Relaxed surfaces of Li3PO4 (I-42m)

Miller indices refer to the conventional cell with roughly a = 4.3 Å, c = 8.5 Å. A slab's termination, or an adsorbate's site, needn't be the most stable one. Unless it was free, the lattice is the bulk crystal's, which may come from another functional.

A (001) slab with Li2P2O4 beyond the crystal's formula (Li14O20P6), relaxed in r2SCAN:
40
Lattice="4.321 0 0 0 8.642 0 0 0 26.346" pbc="T T F"
P 0 8.638 7.005
O 3.48 0.924 7.86
O 0.84 7.712 7.863
Li 2.16 8.64 9.107
Li 4.251 2.12 9.188
Li 0.069 6.52 9.194
O 1.284 1.285 10.198
O 3.037 7.358 10.204
O 3.102 3.039 10.259
O 1.221 5.602 10.264
P 2.18 2.174 11.119
Li 0.001 4.322 11.118
P 2.141 6.468 11.127
Li 4.319 8.639 11.198
O 3.036 1.244 12.02
O 1.275 3.044 12.017
O 3.049 5.6 12.024
O 1.282 7.397 12.027
Li 2.157 0 13.192
Li 4.318 2.16 13.154
Li 2.164 4.321 13.167
Li 0.003 6.482 13.179
O 0.876 0.917 14.326
O 3.443 3.406 14.319
O 0.889 5.202 14.322
O 3.435 7.759 14.329
Li 2.159 2.163 15.148
P 4.302 4.335 15.219
Li 2.161 6.48 15.228
P 0.02 8.628 15.227
O 3.444 0.875 16.148
O 0.876 3.445 16.142
O 3.382 5.2 16.082
O 0.942 7.763 16.087
Li 2.091 0.041 17.158
Li 4.32 2.163 17.239
Li 2.229 4.283 17.152
O 1.319 1.236 18.486
O 3.001 3.091 18.483
P 2.161 2.164 19.341

A (001) slab with Li2O4 beyond the crystal's formula (Li20O28P6, net moment 2 μB), relaxed in r2SCAN:
54
Lattice="4.321 0 0 0 8.642 0 0 0 28.6521" pbc="T T F"
O 0.45 3.832 7.281
O 3.871 4.81 7.281
Li 2.16 4.321 8.16
Li 4.264 2.222 8.292
Li 0.057 6.42 8.292
O 1.163 1.309 9.334
O 2.973 3.048 9.321
O 1.348 5.594 9.321
O 3.158 7.333 9.334
Li 0 0 10.208
P 2.087 2.149 10.227
P 2.234 6.493 10.227
Li 0 4.321 10.281
O 3.001 1.266 11.105
O 1.237 3.064 11.146
O 3.084 5.578 11.146
O 1.32 7.376 11.105
Li 2.16 0 12.276
Li 4.288 2.151 12.275
Li 2.16 4.321 12.287
Li 0.033 6.491 12.275
O 0.889 0.892 13.429
O 3.427 3.428 13.434
O 0.894 5.214 13.434
O 3.432 7.75 13.429
P 0 0 14.326
Li 2.16 2.163 14.326
P 0 4.321 14.326
Li 2.16 6.479 14.326
O 3.432 0.892 15.224
O 0.894 3.428 15.218
O 3.427 5.214 15.218
O 0.889 7.75 15.224
Li 2.16 0 16.376
Li 0.033 2.151 16.377
Li 2.16 4.321 16.365
Li 4.288 6.491 16.377
O 1.32 1.266 17.547
O 3.084 3.064 17.506
O 1.237 5.578 17.506
O 3.001 7.376 17.547
Li 0 0 18.445
P 2.234 2.149 18.425
Li 0 4.321 18.371
P 2.087 6.493 18.425
O 3.158 1.309 19.318
O 1.348 3.048 19.331
O 2.973 5.594 19.331
O 1.163 7.333 19.318
Li 0.057 2.222 20.36
Li 4.264 6.42 20.36
Li 2.16 4.321 20.492
O 3.871 3.832 21.371
O 0.45 4.81 21.371
